Relaxed structures from a DFT study of interstitial C near the interface of SiO2 on 4H-SiC(11-20)

They can include metastable forms and reference structures, such as a clean host or a free molecule. Learned potentials proposed many of the starting structures, and made any amorphous part.

A periodic cell (C81H4O57Si106), relaxed in r2SCAN:
248
Lattice="10.6618 0 0 0 10.0772 0 0.455 0.5969 26.1351" pbc="T T T"
C 8.097 2.126 0.513
Si 2.798 0.173 0.621
C 2.82 2.095 0.58
C 6.412 9.534 0.607
Si 8.114 0.224 0.704
Si 4.567 5.205 0.717
C 4.548 7.094 0.656
C 10.046 7.234 0.727
Si 6.34 7.638 0.656
C 1.081 9.526 0.75
Si 1.015 2.647 0.765
Si 6.324 2.737 0.762
C 0.928 4.543 0.772
C 6.331 4.609 0.808
Si 9.916 5.364 0.776
Si 1.171 7.681 0.88
Si 9.017 2.739 2.13
Si 0.122 0.18 2.219
Si 5.445 0.16 2.158
C 5.459 2.048 2.25
Si 3.694 2.68 2.183
C 3.682 4.563 2.235
C 7.267 7.118 2.213
Si 3.715 7.724 2.248
Si 9.044 7.781 2.224
C 3.671 9.628 2.193
C 9.01 9.668 2.22
C 0.117 2.065 2.257
C 9.024 4.63 2.259
Si 1.908 5.172 2.283
Si 7.245 5.233 2.3
C 1.979 7.043 2.363
Si 2.799 0.174 3.748
C 2.793 2.066 3.738
C 8.133 2.094 3.713
C 6.356 9.622 3.718
Si 8.127 0.201 3.753
Si 1.011 2.686 3.792
Si 6.35 2.688 3.775
C 1.015 4.567 3.812
C 6.348 4.578 3.804
Si 4.576 5.205 3.779
Si 9.909 5.218 3.799
C 4.61 7.106 3.77
C 9.914 7.12 3.774
Si 1.034 7.725 3.818
Si 6.378 7.738 3.759
C 1.026 9.615 3.759
Si 0.135 0.17 5.306
Si 5.465 0.169 5.282
C 0.131 2.061 5.323
C 5.465 2.062 5.305
Si 3.686 2.684 5.294
Si 9.018 2.695 5.287
C 3.687 4.575 5.314
C 9.019 4.582 5.323
Si 1.913 5.204 5.335
Si 7.243 5.21 5.329
C 1.922 7.101 5.342
C 7.253 7.106 5.302
Si 3.7 7.726 5.307
Si 9.024 7.736 5.31
C 3.689 9.616 5.292
C 9.015 9.627 5.293
Si 2.802 0.166 6.842
Si 8.131 0.17 6.837
C 2.8 2.06 6.84
C 8.131 2.064 6.831
Si 6.352 2.683 6.846
C 4.586 7.099 6.839
C 9.916 7.104 6.846
Si 6.362 7.726 6.839
C 1.024 9.614 6.848
C 6.355 9.613 6.826
Si 1.022 2.684 6.864
C 1.025 4.572 6.867
C 6.355 4.573 6.857
Si 4.58 5.202 6.852
Si 9.912 5.207 6.857
Si 1.031 7.726 6.866
C 5.466 2.056 8.377
C 10.798 2.06 8.407
Si 3.689 2.676 8.389
Si 9.021 2.682 8.383
C 3.691 4.567 8.39
C 9.024 4.571 8.386
Si 1.917 5.201 8.401
Si 7.248 5.201 8.389
C 1.922 7.097 8.396
C 7.253 7.096 8.374
Si 3.698 7.721 8.376
Si 9.028 7.723 8.383
C 3.689 9.61 8.385
C 9.021 9.611 8.376
Si 5.468 10.24 8.376
Si 10.798 10.244 8.392
C 2.797 2.051 9.933
C 8.134 2.054 9.919
Si 6.351 2.673 9.923
C 1.03 4.568 9.94
C 6.36 4.564 9.92
Si 4.585 5.191 9.925
Si 9.917 5.196 9.92
C 4.592 7.09 9.9
C 9.926 7.092 9.916
Si 1.034 7.723 9.929
Si 6.371 7.717 9.911
C 1.022 9.612 9.933
C 6.354 9.604 9.915
Si 2.8 10.239 9.936
Si 8.131 10.237 9.918
Si 1.025 2.679 9.96
C 5.466 2.053 11.442
C 7.285 7.076 11.436
Si 3.704 7.717 11.422
C 10.802 2.07 11.527
Si 3.69 2.656 11.483
Si 9.018 2.667 11.467
C 3.69 4.547 11.462
C 9.032 4.558 11.451
Si 1.925 5.198 11.474
Si 7.252 5.176 11.456
C 1.931 7.096 11.463
Si 9.051 7.72 11.452
C 3.685 9.605 11.487
C 9.023 9.605 11.452
Si 5.461 10.245 11.463
Si 10.797 10.252 11.477
C 4.657 7.022 12.887
Si 6.397 7.715 12.942
C 8.098 2.017 12.985
C 2.804 2.067 13.045
C 6.366 4.529 12.995
C 1.061 4.606 13.04
Si 4.601 5.147 12.977
Si 9.93 5.205 12.968
C 9.949 7.093 13.002
Si 1.063 7.746 13.003
C 1.013 9.621 13.017
C 6.336 9.58 12.983
Si 8.096 10.201 12.987
Si 6.314 2.615 13.056
Si 1.058 2.705 13.097
Si 2.791 10.252 13.051
Si 3.813 7.655 14.338
Si 8.966 2.691 14.447
C 5.446 1.957 14.487
C 9.016 4.575 14.488
Si 7.254 5.207 14.488
C 7.258 7.086 14.504
C 2.05 7.194 14.535
Si 9.02 7.668 14.526
C 3.75 9.466 14.534
C 8.994 9.523 14.482
Si 5.469 10.249 14.548
Si 10.703 10.205 14.516
C 10.721 2.021 14.596
Si 3.774 2.633 14.601
C 3.7 4.594 14.602
Si 1.939 5.317 14.56
H 8.499 9.912 15.381
O 4.776 6.987 15.743
H 2.998 2.2 15.786
O 6.329 4.858 15.824
O 0.942 5.039 15.813
O 6.132 9.356 15.821
Si 9.996 5.286 15.918
O 9.691 6.9 15.861
O 3.137 9.355 15.893
O 0.61 9.484 15.869
O 8.471 2.312 15.982
O 0.357 2.406 16.005
Si 4.755 5.207 15.972
Si 6.367 7.771 15.965
Si 1.783 8.379 15.985
Si 9.706 2.78 16.951
O 9.601 4.402 17.23
C 5.807 2.16 17.413
O 6.933 7.399 17.435
O 1.607 7.57 17.367
O 4.251 4.966 17.466
O 6.489 1.336 17.773
O 9.712 2.052 18.359
Si 7.118 8.097 18.915
Si 4.479 4.453 18.986
Si 1.633 7.847 18.961
O 8.521 8.911 18.957
O 5.772 8.963 19.092
O 3.168 8.238 19.233
O 3.794 3.036 19.265
O 6.049 4.386 19.345
O 0.51 8.96 19.307
O 3.9 0.535 19.592
Si 9.291 2.146 19.913
O 1.353 6.542 19.887
Si 4.363 9.108 19.852
O 3.758 5.512 19.952
Si 9.737 9.244 19.998
O 7.746 2.538 20.093
Si 3.284 1.853 20.22
O 7.19 7.093 20.163
O 1.674 1.951 20.257
O 9.583 0.686 20.497
Si 6.838 3.75 20.617
O 10.157 3.225 20.741
Si 2.431 5.773 20.835
Si 0.984 2.985 21.302
O 7.704 4.895 21.332
O 1.763 4.404 21.357
O 9.659 8.411 21.372
O 4.534 8.7 21.406
Si 7.143 6.375 21.61
O 5.789 3.268 21.72
O 3.683 1.884 21.785
O 2.958 6.668 22.085
O 5.615 6.405 22.155
Si 4.372 7.419 22.389
Si 4.981 2.25 22.656
O 1.008 2.32 22.785
O 8.08 7.014 22.76
Si 8.956 8.37 22.821
O 5.869 0.954 22.972
O 7.954 9.593 23.128
Si 7.16 0.685 23.913
O 8.056 2.042 23.917
O 4.421 7.942 23.91
O 10.12 8.304 23.95
O 4.54 2.941 24.033
O 10.031 3.78 24.044
Si 0.851 3.146 24.164
O 2.217 4.036 24.336
O 7.584 4.575 24.427
Si 8.632 3.313 24.74
Si 3.631 3.688 25.122
Si 3.963 8.373 25.384
Si 10.299 8.993 25.397
O 6.461 10.487 25.376
O 4.307 5.118 25.53
Si 7.763 5.806 25.499
O 7.445 7.431 25.461
O 0.967 9.966 25.52
O 3.869 10.011 25.482
O 9.146 10.128 25.517
O 0.755 2.463 25.633
H 6.008 2.897 25.733
O 9.373 5.661 25.673
O 2.475 7.757 25.696
H 1.911 5.538 26.038

A periodic cell (C81H4O57Si106, charge +1, net moment 1 μB), relaxed in r2SCAN:
248
Lattice="10.6618 0 0 0 10.0772 0 0.455 0.5969 26.1351" pbc="T T T"
C 8.098 2.128 0.513
Si 2.798 0.176 0.621
C 2.82 2.096 0.581
C 6.411 9.535 0.605
Si 8.114 0.226 0.701
Si 4.567 5.206 0.714
C 4.549 7.095 0.657
C 10.046 7.235 0.727
Si 6.34 7.639 0.654
Si 1.015 2.648 0.764
Si 6.324 2.738 0.761
C 0.929 4.544 0.772
C 6.331 4.61 0.807
Si 9.917 5.365 0.773
C 1.081 9.527 0.75
Si 1.171 7.683 0.878
Si 9.018 2.741 2.127
Si 0.121 0.182 2.217
Si 5.444 0.162 2.155
Si 3.695 2.682 2.18
C 3.682 4.564 2.236
C 7.267 7.12 2.213
Si 3.715 7.725 2.246
Si 9.044 7.782 2.222
C 3.671 9.63 2.194
C 9.009 9.669 2.22
C 5.459 2.049 2.252
C 0.117 2.066 2.258
C 9.024 4.631 2.259
Si 1.909 5.174 2.28
Si 7.246 5.235 2.297
C 1.979 7.044 2.364
Si 2.799 0.176 3.745
Si 8.127 0.202 3.75
C 2.794 2.068 3.74
C 8.133 2.095 3.715
C 6.356 9.623 3.719
Si 1.012 2.688 3.789
Si 6.351 2.69 3.774
C 1.016 4.569 3.813
C 6.348 4.58 3.805
Si 4.577 5.207 3.775
Si 9.909 5.22 3.795
C 4.61 7.107 3.772
C 9.914 7.122 3.775
Si 1.034 7.727 3.815
Si 6.378 7.74 3.756
C 1.026 9.617 3.76
Si 0.135 0.172 5.303
Si 5.466 0.17 5.278
C 0.131 2.063 5.325
C 5.466 2.063 5.31
Si 3.687 2.687 5.291
Si 9.02 2.697 5.284
C 3.688 4.577 5.315
C 9.02 4.584 5.325
Si 1.914 5.207 5.33
Si 7.243 5.212 5.324
C 1.922 7.102 5.343
C 7.254 7.108 5.304
Si 3.7 7.728 5.303
Si 9.024 7.738 5.306
C 3.689 9.617 5.294
C 9.015 9.629 5.295
Si 2.802 0.168 6.837
Si 8.132 0.172 6.833
C 2.801 2.062 6.844
C 8.132 2.066 6.835
Si 6.354 2.686 6.843
Si 4.581 5.205 6.847
C 4.587 7.1 6.841
C 9.916 7.106 6.848
Si 6.362 7.727 6.834
C 1.024 9.616 6.85
C 6.355 9.615 6.829
Si 1.023 2.686 6.86
C 1.025 4.574 6.869
C 6.355 4.575 6.859
Si 9.913 5.209 6.851
Si 1.031 7.728 6.861
C 5.467 2.057 8.387
C 10.799 2.062 8.412
Si 3.689 2.68 8.385
Si 9.023 2.685 8.377
C 3.692 4.569 8.392
C 9.025 4.573 8.389
Si 1.918 5.203 8.396
Si 7.25 5.204 8.382
C 1.923 7.099 8.398
C 7.254 7.098 8.376
Si 3.697 7.723 8.37
Si 9.029 7.725 8.378
C 3.69 9.611 8.387
C 9.021 9.614 8.379
Si 5.468 10.24 8.37
Si 10.798 10.246 8.387
C 2.799 2.052 9.939
C 8.138 2.056 9.926
Si 6.358 2.677 9.917
C 1.032 4.571 9.943
C 6.361 4.566 9.924
Si 4.586 5.194 9.918
Si 9.919 5.2 9.914
C 4.593 7.092 9.903
C 9.927 7.095 9.919
Si 1.035 7.724 9.924
Si 6.371 7.718 9.905
C 1.022 9.615 9.936
C 6.356 9.605 9.918
Si 2.798 10.239 9.927
Si 8.134 10.238 9.913
Si 1.026 2.683 9.955
Si 7.261 5.186 11.445
C 7.287 7.081 11.44
Si 3.702 7.715 11.416
Si 9.056 7.723 11.449
C 5.46 2.048 11.455
C 10.809 2.072 11.535
Si 3.686 2.663 11.476
Si 9.028 2.674 11.461
C 3.69 4.548 11.466
C 9.036 4.562 11.454
Si 1.923 5.201 11.47
C 1.931 7.098 11.466
C 3.684 9.605 11.487
C 9.023 9.609 11.456
Si 5.458 10.234 11.45
Si 10.799 10.252 11.474
C 4.657 7.023 12.891
Si 6.398 7.707 12.942
C 8.102 2.022 12.992
Si 6.351 2.654 12.997
C 6.369 4.541 12.996
C 1.063 4.609 13.044
Si 4.597 5.152 12.973
Si 9.932 5.212 12.967
C 9.95 7.098 13.006
Si 1.063 7.748 13.001
C 1.013 9.623 13.021
C 6.333 9.582 12.983
Si 2.786 10.241 13.04
Si 8.105 10.202 12.986
C 2.816 2.063 13.055
Si 1.052 2.711 13.101
Si 3.808 7.645 14.339
C 5.393 1.941 14.428
Si 8.979 2.704 14.445
C 9.019 4.583 14.488
Si 7.261 5.216 14.49
C 7.257 7.092 14.512
C 2.048 7.201 14.54
Si 9.026 7.67 14.53
C 3.743 9.463 14.531
C 8.994 9.527 14.485
Si 5.471 10.168 14.546
Si 10.705 10.207 14.52
C 10.724 2.023 14.603
Si 3.697 2.681 14.618
C 3.694 4.606 14.612
Si 1.925 5.33 14.566
H 8.508 9.915 15.389
H 2.996 2.202 15.826
O 6.316 4.827 15.805
O 0.938 5.04 15.821
O 4.78 6.99 15.752
O 6.14 9.362 15.838
Si 9.992 5.29 15.929
O 9.691 6.904 15.865
O 3.138 9.369 15.885
O 0.611 9.49 15.872
O 8.449 2.318 15.967
O 0.337 2.409 16.012
Si 4.752 5.22 15.989
Si 6.377 7.763 15.984
Si 1.781 8.384 15.996
Si 9.681 2.779 16.959
O 9.581 4.402 17.229
C 5.771 2.085 17.32
O 6.942 7.394 17.444
O 1.616 7.569 17.368
O 4.259 4.955 17.474
O 6.461 1.364 17.839
O 9.676 2.042 18.357
Si 7.124 8.095 18.935
Si 4.484 4.445 19.006
Si 1.641 7.84 18.97
O 8.526 8.905 18.959
O 5.775 8.963 19.08
O 3.815 3.012 19.239
O 3.181 8.224 19.225
O 6.059 4.362 19.329
O 0.516 8.951 19.305
O 3.894 0.523 19.584
Si 9.287 2.137 19.925
O 1.361 6.531 19.885
Si 4.367 9.1 19.855
O 3.762 5.497 19.966
Si 9.745 9.234 20.006
O 7.742 2.522 20.111
Si 3.287 1.845 20.216
O 1.679 1.959 20.246
O 7.184 7.088 20.173
O 9.597 0.678 20.497
Si 6.838 3.742 20.623
O 10.161 3.223 20.732
Si 2.431 5.768 20.848
Si 0.986 2.98 21.303
O 7.705 4.891 21.328
O 1.763 4.4 21.363
O 9.661 8.399 21.373
O 4.545 8.691 21.403
Si 7.143 6.368 21.625
O 5.774 3.276 21.715
O 3.686 1.878 21.779
O 2.96 6.672 22.087
O 5.615 6.395 22.162
Si 4.376 7.416 22.396
Si 4.98 2.249 22.657
O 1.007 2.313 22.784
O 8.083 7.008 22.766
Si 8.957 8.366 22.827
O 5.874 0.956 22.964
O 7.956 9.591 23.123
Si 7.163 0.684 23.911
O 8.057 2.042 23.915
O 4.425 7.947 23.911
O 4.537 2.937 24.033
O 10.032 3.779 24.039
O 10.124 8.303 23.951
Si 0.85 3.143 24.163
O 2.216 4.033 24.333
O 7.583 4.575 24.426
Si 8.633 3.314 24.737
Si 3.631 3.688 25.121
Si 3.963 8.376 25.386
Si 10.3 8.995 25.397
O 6.462 10.487 25.373
O 4.307 5.118 25.529
Si 7.763 5.807 25.497
O 7.446 7.431 25.46
O 0.968 9.967 25.521
O 3.87 10.013 25.483
O 9.147 10.129 25.516
O 0.754 2.463 25.634
H 6.006 2.894 25.735
O 9.373 5.66 25.672
O 2.476 7.758 25.697
H 1.912 5.539 26.038

A periodic cell (C81H4O57Si106, charge +2), relaxed in r2SCAN:
248
Lattice="10.6618 0 0 0 10.0772 0 0.455 0.5969 26.1351" pbc="T T T"
C 8.094 2.13 0.513
Si 2.799 0.185 0.614
C 2.818 2.101 0.578
Si 6.336 7.64 0.649
C 6.409 9.538 0.598
Si 8.113 0.231 0.699
Si 4.563 5.209 0.706
C 4.545 7.098 0.654
C 10.043 7.236 0.728
C 1.077 9.532 0.744
Si 1.012 2.65 0.755
Si 6.321 2.741 0.755
C 0.926 4.546 0.771
C 6.327 4.612 0.803
Si 9.912 5.365 0.769
Si 1.166 7.677 0.878
Si 9.013 2.74 2.121
Si 0.118 0.183 2.224
Si 5.443 0.165 2.152
Si 3.691 2.685 2.175
C 3.68 4.568 2.233
C 7.266 7.12 2.212
Si 3.716 7.727 2.241
Si 9.04 7.782 2.223
C 3.668 9.631 2.192
C 9.008 9.67 2.22
C 0.116 2.066 2.256
C 5.457 2.052 2.252
C 9.022 4.631 2.259
Si 1.904 5.175 2.277
Si 7.241 5.235 2.292
C 1.979 7.047 2.365
Si 2.801 0.178 3.745
C 2.794 2.069 3.74
C 8.133 2.095 3.716
C 6.354 9.624 3.716
Si 8.126 0.203 3.753
Si 1.01 2.689 3.786
Si 6.349 2.692 3.771
C 1.015 4.57 3.812
C 6.347 4.58 3.805
Si 4.573 5.209 3.772
Si 9.906 5.22 3.794
C 4.608 7.108 3.77
C 9.913 7.122 3.775
Si 1.034 7.727 3.818
Si 6.377 7.739 3.755
C 1.025 9.617 3.76
Si 0.136 0.173 5.307
Si 5.466 0.171 5.281
C 0.132 2.062 5.326
C 5.466 2.062 5.316
Si 3.686 2.689 5.29
Si 9.019 2.698 5.283
C 3.689 4.577 5.315
C 9.02 4.584 5.326
Si 1.913 5.207 5.331
Si 7.242 5.213 5.323
C 1.923 7.102 5.345
C 7.253 7.108 5.304
Si 3.701 7.728 5.303
Si 9.025 7.737 5.309
C 3.69 9.617 5.294
C 9.015 9.627 5.295
Si 2.804 0.167 6.84
Si 8.134 0.172 6.838
C 2.803 2.061 6.845
C 8.134 2.065 6.838
Si 6.359 2.69 6.845
Si 4.581 5.206 6.848
C 4.587 7.1 6.842
C 9.917 7.105 6.85
Si 6.363 7.726 6.837
C 6.356 9.614 6.829
Si 1.024 2.688 6.862
C 1.027 4.575 6.87
C 6.357 4.575 6.861
Si 9.913 5.21 6.853
Si 1.032 7.727 6.864
C 1.025 9.615 6.851
C 5.469 2.054 8.397
C 10.802 2.061 8.414
Si 3.69 2.682 8.387
Si 9.027 2.687 8.38
C 3.694 4.569 8.393
C 9.027 4.574 8.391
Si 1.918 5.204 8.399
Si 7.252 5.205 8.384
C 1.923 7.099 8.401
C 7.255 7.098 8.378
Si 3.698 7.721 8.372
Si 9.03 7.724 8.382
C 3.691 9.61 8.389
C 9.023 9.613 8.381
Si 5.469 10.238 8.375
Si 10.8 10.245 8.391
C 2.8 2.051 9.938
C 8.143 2.055 9.928
Si 6.372 2.684 9.921
C 1.034 4.571 9.945
C 6.364 4.567 9.926
Si 4.587 5.195 9.92
Si 9.921 5.201 9.917
C 4.595 7.091 9.905
C 9.927 7.095 9.922
Si 1.036 7.724 9.927
Si 6.372 7.716 9.908
C 1.023 9.614 9.938
C 6.357 9.605 9.918
Si 2.799 10.237 9.93
Si 8.137 10.237 9.917
Si 1.028 2.685 9.958
Si 7.265 5.19 11.447
C 7.288 7.083 11.442
Si 3.701 7.713 11.419
C 5.457 2.042 11.463
C 10.812 2.071 11.537
Si 3.684 2.668 11.476
Si 9.032 2.677 11.466
C 3.692 4.55 11.467
C 9.038 4.564 11.457
Si 1.923 5.203 11.473
C 1.931 7.098 11.469
Si 9.058 7.723 11.453
C 3.685 9.603 11.488
C 9.024 9.609 11.459
Si 5.457 10.227 11.452
Si 10.8 10.251 11.477
C 4.658 7.025 12.894
Si 6.4 7.704 12.947
C 8.105 2.023 12.996
C 2.815 2.061 13.046
Si 6.366 2.669 13.003
C 6.37 4.547 12.998
C 1.064 4.612 13.047
Si 4.596 5.155 12.975
Si 9.933 5.215 12.972
C 9.951 7.1 13.009
Si 1.062 7.749 13.005
C 1.011 9.624 13.022
C 6.336 9.583 12.98
Si 2.783 10.237 13.04
Si 8.109 10.202 12.99
Si 1.047 2.717 13.109
Si 3.809 7.642 14.346
C 5.367 1.939 14.396
Si 8.983 2.708 14.452
C 9.02 4.586 14.492
Si 7.264 5.22 14.497
C 7.258 7.096 14.516
C 2.048 7.203 14.543
Si 9.028 7.673 14.537
C 3.734 9.465 14.533
C 8.994 9.53 14.49
Si 5.465 10.156 14.54
Si 10.706 10.209 14.525
C 10.726 2.026 14.608
Si 3.685 2.693 14.621
C 3.693 4.61 14.614
Si 1.922 5.334 14.571
H 8.511 9.919 15.395
H 2.991 2.187 15.82
O 6.314 4.825 15.803
O 0.938 5.04 15.824
O 4.78 6.993 15.754
O 6.136 9.369 15.835
Si 9.993 5.292 15.938
O 9.693 6.906 15.869
O 3.139 9.368 15.882
O 0.613 9.493 15.875
O 8.449 2.318 15.969
O 0.337 2.412 16.015
Si 4.752 5.223 15.997
Si 6.378 7.768 15.991
Si 1.779 8.383 16.004
Si 9.681 2.777 16.967
C 5.77 2.07 17.211
O 9.579 4.401 17.233
O 6.945 7.401 17.446
O 1.617 7.565 17.37
O 4.26 4.949 17.477
O 6.424 1.402 17.835
O 9.673 2.035 18.359
Si 7.13 8.101 18.942
Si 4.487 4.436 19.011
Si 1.65 7.833 18.976
O 8.537 8.904 18.959
O 5.783 8.973 19.08
O 3.833 2.992 19.216
O 3.196 8.2 19.219
O 6.064 4.359 19.324
O 0.529 8.949 19.31
O 3.874 0.507 19.576
Si 9.288 2.131 19.93
O 1.363 6.524 19.886
Si 4.371 9.093 19.851
O 3.76 5.477 19.976
Si 9.755 9.232 20.007
O 7.741 2.513 20.112
Si 3.287 1.839 20.204
O 1.68 1.97 20.236
O 7.184 7.093 20.178
O 9.605 0.674 20.502
Si 6.842 3.74 20.621
O 10.159 3.221 20.733
Si 2.43 5.762 20.855
Si 0.985 2.98 21.3
O 7.709 4.889 21.325
O 1.758 4.4 21.377
O 9.666 8.393 21.373
O 4.551 8.688 21.401
Si 7.146 6.364 21.625
O 5.777 3.279 21.716
O 3.688 1.877 21.765
O 2.962 6.67 22.089
O 5.619 6.392 22.167
Si 4.379 7.414 22.392
Si 4.979 2.248 22.647
O 1.007 2.307 22.781
O 8.086 7.003 22.771
Si 8.96 8.361 22.822
O 5.87 0.954 22.961
O 7.959 9.587 23.127
Si 7.16 0.681 23.901
O 8.056 2.037 23.917
O 4.426 7.947 23.91
O 4.532 2.932 24.028
O 10.03 3.78 24.038
O 10.126 8.301 23.951
Si 0.848 3.141 24.155
O 2.21 4.036 24.336
O 7.578 4.573 24.424
Si 8.63 3.314 24.727
Si 3.629 3.691 25.11
Si 3.961 8.379 25.378
Si 10.294 8.988 25.394
O 6.463 10.481 25.37
O 4.303 5.119 25.525
Si 7.76 5.809 25.488
O 7.446 7.434 25.46
O 0.967 9.97 25.533
O 3.865 10.016 25.482
O 9.154 10.133 25.519
O 0.751 2.461 25.63
H 6 2.888 25.734
O 9.369 5.662 25.67
O 2.472 7.764 25.697
H 1.908 5.54 26.035

A periodic cell (C81H4O57Si106, charge +3, net moment 1 μB), relaxed in r2SCAN:
248
Lattice="10.6618 0 0 0 10.0772 0 0.455 0.5969 26.1351" pbc="T T T"
C 8.113 2.122 0.514
Si 2.846 0.202 0.602
C 2.858 2.107 0.573
C 6.441 9.524 0.611
Si 8.132 0.231 0.711
Si 4.588 5.209 0.711
C 4.56 7.097 0.654
C 10.045 7.225 0.741
Si 6.356 7.629 0.657
C 1.086 9.565 0.706
Si 1.052 2.651 0.779
Si 6.339 2.735 0.752
C 0.943 4.546 0.786
C 6.349 4.606 0.801
Si 9.92 5.339 0.782
Si 1.161 7.613 0.882
Si 9.022 2.727 2.123
Si 5.462 0.162 2.154
C 5.474 2.05 2.248
Si 3.715 2.687 2.18
C 3.694 4.574 2.235
C 7.271 7.109 2.222
Si 3.735 7.732 2.241
Si 9.035 7.772 2.245
C 3.679 9.632 2.184
C 9.017 9.659 2.229
Si 0.111 0.165 2.268
C 0.139 2.049 2.262
C 9.033 4.618 2.265
Si 1.919 5.169 2.287
Si 7.25 5.225 2.299
C 1.989 7.064 2.373
Si 2.809 0.181 3.742
C 2.802 2.072 3.733
C 8.139 2.091 3.711
C 6.357 9.621 3.721
Si 8.124 0.203 3.762
Si 1.024 2.685 3.798
Si 6.355 2.691 3.774
C 1.019 4.572 3.815
C 6.35 4.578 3.807
Si 4.581 5.212 3.779
Si 9.91 5.216 3.803
C 4.609 7.111 3.772
C 9.916 7.118 3.781
Si 1.032 7.727 3.834
Si 6.378 7.738 3.763
C 1.033 9.613 3.768
Si 0.128 0.177 5.314
Si 5.461 0.174 5.28
C 0.127 2.066 5.323
C 5.463 2.065 5.307
Si 3.687 2.693 5.287
Si 9.016 2.7 5.281
C 3.686 4.581 5.315
C 9.015 4.585 5.327
Si 1.914 5.21 5.339
Si 7.239 5.215 5.329
C 1.92 7.104 5.35
C 7.249 7.11 5.309
Si 3.697 7.732 5.306
Si 9.018 7.738 5.316
C 3.686 9.62 5.288
C 9.011 9.629 5.296
Si 2.792 0.175 6.831
Si 8.118 0.178 6.834
C 2.789 2.068 6.827
C 8.119 2.07 6.823
Si 6.343 2.693 6.844
Si 4.573 5.214 6.85
C 4.577 7.107 6.843
Si 6.35 7.734 6.84
C 6.344 9.621 6.829
Si 1.014 2.694 6.858
C 1.015 4.58 6.871
C 6.345 4.58 6.863
Si 9.905 5.217 6.855
C 9.907 7.111 6.852
Si 1.021 7.733 6.868
C 1.015 9.621 6.85
C 5.444 2.066 8.385
C 10.774 2.07 8.401
Si 3.669 2.692 8.365
Si 9.002 2.696 8.36
C 3.677 4.579 8.389
C 9.008 4.582 8.39
Si 1.905 5.215 8.399
Si 7.235 5.216 8.387
C 1.908 7.109 8.402
C 7.238 7.108 8.381
Si 3.683 7.731 8.373
Si 9.012 7.734 8.38
C 3.673 9.618 8.376
C 9.004 9.621 8.375
Si 5.447 10.25 8.369
Si 10.778 10.254 8.386
C 2.768 2.062 9.899
C 8.098 2.065 9.895
Si 0.999 2.698 9.935
Si 6.325 2.694 9.916
C 1.012 4.582 9.943
C 6.341 4.579 9.933
Si 4.566 5.212 9.919
Si 9.903 5.218 9.913
C 4.574 7.103 9.905
C 9.907 7.108 9.918
Si 1.016 7.735 9.929
Si 6.348 7.731 9.909
C 0.998 9.626 9.934
C 6.33 9.621 9.918
Si 2.774 10.246 9.911
Si 8.106 10.247 9.902
Si 3.636 2.688 11.421
Si 8.98 2.7 11.402
C 7.259 7.107 11.445
Si 3.683 7.718 11.428
Si 9.031 7.733 11.447
C 8.991 9.62 11.446
Si 5.42 10.249 11.448
C 5.411 2.067 11.475
C 10.746 2.083 11.512
C 3.672 4.568 11.463
C 9.012 4.582 11.457
Si 1.907 5.218 11.47
Si 7.237 5.215 11.452
C 1.907 7.11 11.468
C 3.656 9.608 11.46
Si 10.763 10.258 11.47
C 2.701 2.037 12.92
C 8.051 2.049 12.927
C 4.625 7.046 12.909
Si 6.292 2.701 12.995
C 6.351 4.571 13.02
Si 4.572 5.17 12.997
Si 9.927 5.232 12.967
C 9.928 7.108 13.003
Si 1.052 7.747 13.017
Si 6.363 7.737 12.954
C 0.972 9.63 13.023
C 6.286 9.633 12.99
Si 2.743 10.233 12.99
Si 8.065 10.22 12.964
Si 0.985 2.737 13.05
C 1.053 4.624 13.055
Si 8.964 2.766 14.298
Si 3.512 2.62 14.436
Si 3.844 7.675 14.417
C 8.997 4.595 14.527
Si 7.242 5.303 14.503
C 2.053 7.219 14.546
C 7.234 7.154 14.512
Si 8.992 7.702 14.511
C 3.688 9.536 14.504
C 8.961 9.555 14.457
Si 10.673 10.195 14.531
C 5.316 2.031 14.604
C 10.633 2.032 14.642
C 3.697 4.508 14.588
Si 1.973 5.338 14.594
Si 5.449 10.203 14.588
H 8.45 9.872 15.369
H 2.821 2.098 15.634
O 7.939 2.082 15.655
O 0.941 5.032 15.818
O 9.696 6.949 15.834
O 4.742 7.257 15.751
O 3.034 9.494 15.808
O 6.192 9.461 15.849
O 5.401 2.681 15.877
O 6.413 4.946 15.866
Si 10.012 5.357 15.922
O 0.538 9.472 15.891
O 10.893 2.425 16.037
Si 4.923 4.314 16.007
Si 6.281 7.81 16.002
Si 1.762 8.407 15.996
C 8.255 2.22 16.819
Si 9.957 2.97 17.266
O 9.643 4.558 17.303
O 4.299 4.631 17.434
O 6.939 7.456 17.434
O 1.649 7.584 17.361
O 10.295 2.334 18.65
Si 7.157 8.116 18.926
O 8.613 8.846 18.948
Si 4.529 4.271 19
Si 1.735 7.762 18.976
O 5.852 9.06 19.105
O 3.926 2.815 19.244
O 3.311 8.025 19.215
O 6.112 4.275 19.294
O 0.627 8.887 19.358
O 3.717 10.425 19.619
Si 4.415 9.015 19.849
O 7.939 2.573 19.941
O 3.784 5.32 19.943
O 1.418 6.43 19.851
Si 9.828 9.176 19.997
Si 9.483 2.16 20.065
Si 3.302 1.735 20.246
O 7.17 7.102 20.17
O 1.708 1.953 20.344
O 9.654 0.63 20.445
Si 6.948 3.693 20.557
Si 2.488 5.689 20.837
O 10.19 3.138 21.112
O 7.759 4.878 21.273
O 9.714 8.375 21.385
O 4.637 8.63 21.4
Si 1.087 2.935 21.464
O 1.816 4.372 21.468
Si 7.173 6.339 21.599
O 5.953 3.128 21.671
O 3.767 1.823 21.784
O 3.022 6.631 22.044
O 5.66 6.325 22.187
Si 4.43 7.364 22.386
Si 5.058 2.218 22.64
O 8.111 6.978 22.755
Si 8.986 8.331 22.816
O 1.175 2.226 22.923
O 5.884 0.899 23.016
O 8.006 9.563 23.152
Si 7.193 0.652 23.918
O 8.083 2.013 23.924
O 4.434 7.907 23.908
O 4.584 2.988 23.977
O 10.148 8.269 23.966
O 10.078 3.741 24.06
Si 0.898 3.125 24.223
O 2.231 4.058 24.399
O 7.617 4.557 24.423
Si 8.661 3.293 24.725
Si 3.68 3.699 25.095
Si 3.985 8.366 25.368
Si 10.271 8.942 25.408
O 6.492 10.465 25.388
O 4.336 5.129 25.526
Si 7.784 5.798 25.484
O 7.477 7.429 25.468
O 3.874 10.006 25.472
O 9.215 10.152 25.532
O 1.002 9.943 25.576
O 0.78 2.436 25.684
H 6.024 2.882 25.726
O 9.398 5.661 25.666
O 2.476 7.776 25.696
H 1.924 5.525 26.043
